Relaxed structures from a DFT study of CCHCHCO adsorbed on W(110)

They can include metastable forms and reference structures, such as a clean host or a free molecule. Learned potentials proposed many of the starting structures, and made any amorphous part.

A slab (C4H2OW64), relaxed in rev-vdW-DF2 with the first 32 atoms held:
71
Lattice="10.9878 0 0 -3.6626 10.3594 0 0 0 22.5" pbc="T T F"
W 0 0 6
W 2.747 0 6
W 5.494 0 6
W 8.241 0 6
W -0.916 2.59 6
W 1.831 2.59 6
W 4.578 2.59 6
W 7.325 2.59 6
W -1.831 5.18 6
W 0.916 5.18 6
W 3.663 5.18 6
W 6.41 5.18 6
W -2.747 7.769 6
W 0 7.769 6
W 2.747 7.769 6
W 5.494 7.769 6
W 0.916 1.295 8.243
W 3.663 1.295 8.243
W 6.41 1.295 8.243
W 9.156 1.295 8.243
W 0 3.885 8.243
W 2.747 3.885 8.243
W 5.494 3.885 8.243
W 8.241 3.885 8.243
W -0.916 6.475 8.243
W 1.831 6.475 8.243
W 4.578 6.475 8.243
W 7.325 6.475 8.243
W -1.831 9.064 8.243
W 0.916 9.064 8.243
W 3.663 9.064 8.243
W 6.41 9.064 8.243
W 2.731 0.005 10.507
W 5.473 0.023 10.504
W 8.231 0.001 10.487
W -0.9 2.577 10.508
W 1.844 2.585 10.516
W 4.575 2.613 10.486
W 7.332 2.592 10.492
W -1.816 5.16 10.492
W 0.927 5.169 10.499
W 3.678 5.2 10.466
W 6.417 5.174 10.492
W 8.225 7.741 10.454
W -0.012 7.772 10.489
W 2.738 7.784 10.485
W 5.485 7.766 10.489
W 7.304 10.318 10.451
W 5.504 3.909 12.645
W -0.886 6.452 12.636
W 1.833 6.534 12.636
W 4.578 6.49 12.642
W 7.337 6.479 12.638
W 6.413 9.068 12.641
W 0.845 1.226 12.692
W 6.404 1.309 12.655
W 9.154 1.284 12.66
W 0.007 3.914 12.741
W 8.271 3.882 12.66
W 2.802 3.964 12.68
W -1.843 9.049 12.712
W 0.933 9.059 12.688
W 3.656 9.076 12.659
W 3.695 1.357 12.808
C -0.619 9.977 14.027
C 1.901 2.236 14.215
O 1.514 3.594 14.31
C 3.486 0.523 15.034
C 2.959 1.831 15.093
H 4.305 0.258 15.711
H 3.376 2.567 15.788

A slab (C4H2OW64), relaxed in rev-vdW-DF2 with the first 32 atoms held:
71
Lattice="10.9878 0 0 -3.6626 10.3594 0 0 0 22.5" pbc="T T F"
W 0 0 6
W 2.747 0 6
W 5.494 0 6
W 8.241 0 6
W -0.916 2.59 6
W 1.831 2.59 6
W 4.578 2.59 6
W 7.325 2.59 6
W -1.831 5.18 6
W 0.916 5.18 6
W 3.663 5.18 6
W 6.41 5.18 6
W -2.747 7.769 6
W 0 7.769 6
W 2.747 7.769 6
W 5.494 7.769 6
W 0.916 1.295 8.243
W 3.663 1.295 8.243
W 6.41 1.295 8.243
W 9.156 1.295 8.243
W 0 3.885 8.243
W 2.747 3.885 8.243
W 5.494 3.885 8.243
W 8.241 3.885 8.243
W -0.916 6.475 8.243
W 1.831 6.475 8.243
W 4.578 6.475 8.243
W 7.325 6.475 8.243
W -1.831 9.064 8.243
W 0.916 9.064 8.243
W 3.663 9.064 8.243
W 6.41 9.064 8.243
W 0.007 0.003 10.488
W 5.505 0.003 10.515
W 8.243 0.029 10.472
W -0.903 2.59 10.493
W 1.85 2.575 10.493
W 4.595 2.578 10.508
W 7.34 2.606 10.47
W 0.903 5.157 10.464
W 3.654 5.186 10.494
W 6.399 5.194 10.492
W 9.149 5.179 10.49
W -0.023 7.74 10.456
W 2.743 7.769 10.506
W 5.485 7.787 10.497
W 8.231 7.77 10.48
W -0.904 10.355 10.506
W 9.159 1.307 12.641
W 0.014 3.888 12.636
W 2.783 3.871 12.64
W 5.5 3.939 12.639
W 8.239 3.884 12.647
W -0.953 6.46 12.63
W 6.418 9.071 12.646
W 0.948 1.291 12.657
W 3.666 1.316 12.742
W 6.465 1.345 12.727
W 1.83 6.474 12.685
W 7.324 6.485 12.663
W -1.86 9.049 12.664
W 0.787 8.981 12.672
W 3.665 9.146 12.725
W 4.59 6.501 12.764
C 3.275 7.427 14.029
C 2.136 9.944 14.2
O 5.227 0.894 14.322
C 2.126 7.594 14.857
C 1.56 8.923 14.981
H 1.81 6.838 15.587
H 0.79 9.148 15.727

A slab (C4H2OW64), relaxed in rev-vdW-DF2 with the first 32 atoms held:
71
Lattice="10.9878 0 0 -3.6626 10.3594 0 0 0 22.5" pbc="T T F"
W 0 0 6
W 2.747 0 6
W 5.494 0 6
W 8.241 0 6
W -0.916 2.59 6
W 1.831 2.59 6
W 4.578 2.59 6
W 7.325 2.59 6
W -1.831 5.18 6
W 0.916 5.18 6
W 3.663 5.18 6
W 6.41 5.18 6
W -2.747 7.769 6
W 0 7.769 6
W 2.747 7.769 6
W 5.494 7.769 6
W 0.916 1.295 8.243
W 3.663 1.295 8.243
W 6.41 1.295 8.243
W 9.156 1.295 8.243
W 0 3.885 8.243
W 2.747 3.885 8.243
W 5.494 3.885 8.243
W 8.241 3.885 8.243
W -0.916 6.475 8.243
W 1.831 6.475 8.243
W 4.578 6.475 8.243
W 7.325 6.475 8.243
W -1.831 9.064 8.243
W 0.916 9.064 8.243
W 3.663 9.064 8.243
W 6.41 9.064 8.243
W 0.017 0.019 10.464
W 8.261 0.031 10.457
W -0.917 2.597 10.489
W 1.835 2.578 10.493
W 4.577 2.583 10.488
W 7.322 2.599 10.48
W 0.905 5.16 10.471
W 3.636 5.168 10.472
W 6.39 5.182 10.497
W 9.14 5.185 10.492
W 0.016 7.758 10.508
W 2.748 7.758 10.515
W 5.494 7.774 10.506
W 8.232 7.776 10.494
W -0.896 10.346 10.493
W 1.839 10.35 10.506
W 0.917 1.28 12.636
W 9.158 1.335 12.63
W 0 3.887 12.647
W 2.736 3.879 12.641
W 5.49 3.875 12.646
W -0.965 6.452 12.639
W -1.807 9.036 12.641
W 3.676 1.266 12.657
W 6.414 1.327 12.664
W 8.231 3.883 12.663
W 1.803 6.407 12.728
W 4.502 6.445 12.724
W 0.896 9.055 12.742
W 6.409 9.065 12.686
W 3.697 9.213 12.67
W 7.304 6.454 12.764
C 5.992 7.384 14.03
C 3.239 7.621 14.2
O 1.815 7.724 14.324
C 5.453 8.413 14.857
C 4.011 8.505 14.981
H 6.063 8.961 15.587
H 3.544 9.156 15.727

A slab (C4H2OW64), relaxed in rev-vdW-DF2 with the first 32 atoms held:
71
Lattice="10.9878 0 0 -3.6626 10.3594 0 0 0 22.5" pbc="T T F"
W 0 0 6
W 2.747 0 6
W 5.494 0 6
W 8.241 0 6
W -0.916 2.59 6
W 1.831 2.59 6
W 4.578 2.59 6
W 7.325 2.59 6
W -1.831 5.18 6
W 0.916 5.18 6
W 3.663 5.18 6
W 6.41 5.18 6
W -2.747 7.769 6
W 0 7.769 6
W 2.747 7.769 6
W 5.494 7.769 6
W 0.916 1.295 8.243
W 3.663 1.295 8.243
W 6.41 1.295 8.243
W 9.156 1.295 8.243
W 0 3.885 8.243
W 2.747 3.885 8.243
W 5.494 3.885 8.243
W 8.241 3.885 8.243
W -0.916 6.475 8.243
W 1.831 6.475 8.243
W 4.578 6.475 8.243
W 7.325 6.475 8.243
W -1.831 9.064 8.243
W 0.916 9.064 8.243
W 3.663 9.064 8.243
W 6.41 9.064 8.243
W -0.001 0.006 10.482
W 2.747 0.003 10.492
W 1.822 2.596 10.483
W 4.563 2.563 10.457
W 7.317 2.575 10.479
W 10.049 2.602 10.502
W 0.899 5.196 10.494
W 3.669 5.173 10.487
W 6.409 5.171 10.504
W 9.148 5.192 10.523
W -2.708 7.772 10.48
W 0.021 7.777 10.466
W 2.763 7.762 10.49
W 5.504 7.772 10.493
W 1.839 10.354 10.488
W 4.58 10.356 10.483
W 3.672 1.296 12.633
W 6.426 1.268 12.645
W 0.021 3.853 12.643
W 2.741 3.884 12.633
W 1.853 6.475 12.644
W -1.818 9.081 12.624
W 0.929 9.059 12.641
W 6.411 9.084 12.645
W 0.921 1.294 12.652
W 9.148 1.298 12.664
W 5.483 3.862 12.652
W 7.344 6.527 12.714
W 3.676 9.064 12.66
W 8.24 3.809 12.799
W -0.856 6.501 12.81
W 4.575 6.478 12.757
C 5.874 5.513 14.008
C 8.509 5.725 14.359
O -1.248 6.176 14.731
C 6.501 4.474 14.776
C 7.935 4.587 14.991
H 5.942 3.814 15.452
H 8.431 4.047 15.805

A slab (C4H2OW64), relaxed in rev-vdW-DF2 with the first 32 atoms held:
71
Lattice="10.9878 0 0 -3.6626 10.3594 0 0 0 22.5" pbc="T T F"
W 0 0 6
W 2.747 0 6
W 5.494 0 6
W 8.241 0 6
W -0.916 2.59 6
W 1.831 2.59 6
W 4.578 2.59 6
W 7.325 2.59 6
W -1.831 5.18 6
W 0.916 5.18 6
W 3.663 5.18 6
W 6.41 5.18 6
W -2.747 7.769 6
W 0 7.769 6
W 2.747 7.769 6
W 5.494 7.769 6
W 0.916 1.295 8.243
W 3.663 1.295 8.243
W 6.41 1.295 8.243
W 9.156 1.295 8.243
W 0 3.885 8.243
W 2.747 3.885 8.243
W 5.494 3.885 8.243
W 8.241 3.885 8.243
W -0.916 6.475 8.243
W 1.831 6.475 8.243
W 4.578 6.475 8.243
W 7.325 6.475 8.243
W -1.831 9.064 8.243
W 0.916 9.064 8.243
W 3.663 9.064 8.243
W 6.41 9.064 8.243
W 2.731 0.004 10.491
W 5.474 0.015 10.508
W 8.234 0 10.486
W -0.896 2.575 10.499
W 1.832 2.596 10.513
W 4.594 2.62 10.455
W 7.335 2.589 10.483
W -1.805 5.159 10.501
W 0.924 5.178 10.493
W 3.667 5.199 10.476
W 6.418 5.178 10.489
W 8.229 7.736 10.452
W -0.014 7.777 10.504
W 2.734 7.781 10.496
W 5.483 7.762 10.495
W 7.316 10.315 10.455
W 9.152 1.279 12.646
W 5.527 3.893 12.631
W 1.834 6.494 12.644
W 4.574 6.473 12.648
W 7.345 6.482 12.641
W 6.413 9.059 12.631
W 0.874 1.232 12.693
W 6.428 1.306 12.664
W 3.75 1.366 12.742
W 2.785 3.889 12.667
W 8.255 3.872 12.655
W -0.903 6.475 12.656
W -1.833 9.056 12.728
W 0.922 9.06 12.695
W 3.641 9.069 12.661
W -0.023 3.901 12.831
C 2.485 0.096 14.032
C 1.284 2.625 14.268
C 2.649 2.434 14.79
O 0.472 3.573 14.778
C 3.121 1.055 14.878
H 3.064 3.154 15.509
H 3.865 0.795 15.636
